Relaxed point defects in ScCuO2 (P63/mmc)

Each is one defect in a periodic cell, named by the atoms that it adds and removes. Nearby atoms may have rearranged, and its site needn't be the most stable one. Unless it was free, the lattice is the bulk crystal's, which may come from another functional.

One interstitial O atom (Cu6O13Sc6, net moment 2 μB), relaxed in PBEsol with the lattice free:
25
Lattice="-4.8216 -2.7837 -0.0002 4.8216 -2.7837 0 0.0003 0.0003 11.2099" pbc="T T T"
Sc -1.622 -2.775 0.351
O 0.114 -3.776 0.999
O 3.198 -3.554 0.999
O 1.464 -0.994 0.999
Cu 0.087 -3.755 2.825
Cu 3.194 -3.589 2.825
O -1.622 -2.775 2.826
Cu 1.496 -0.981 2.825
O 0.114 -3.777 4.652
O 3.199 -3.554 4.652
O 1.464 -0.995 4.652
Sc -1.622 -2.775 5.299
Sc 1.592 -2.775 5.786
Sc 4.807 -2.775 5.784
O -1.622 -4.517 6.622
O -3.131 -1.905 6.622
O -0.114 -1.904 6.622
Cu -1.621 -4.427 8.43
Cu -3.053 -1.95 8.43
Cu -0.192 -1.948 8.43
O -1.621 -4.517 10.238
O -3.131 -1.904 10.238
O -0.113 -1.903 10.238
Sc 1.592 -2.775 11.074
Sc 4.807 -2.775 11.077
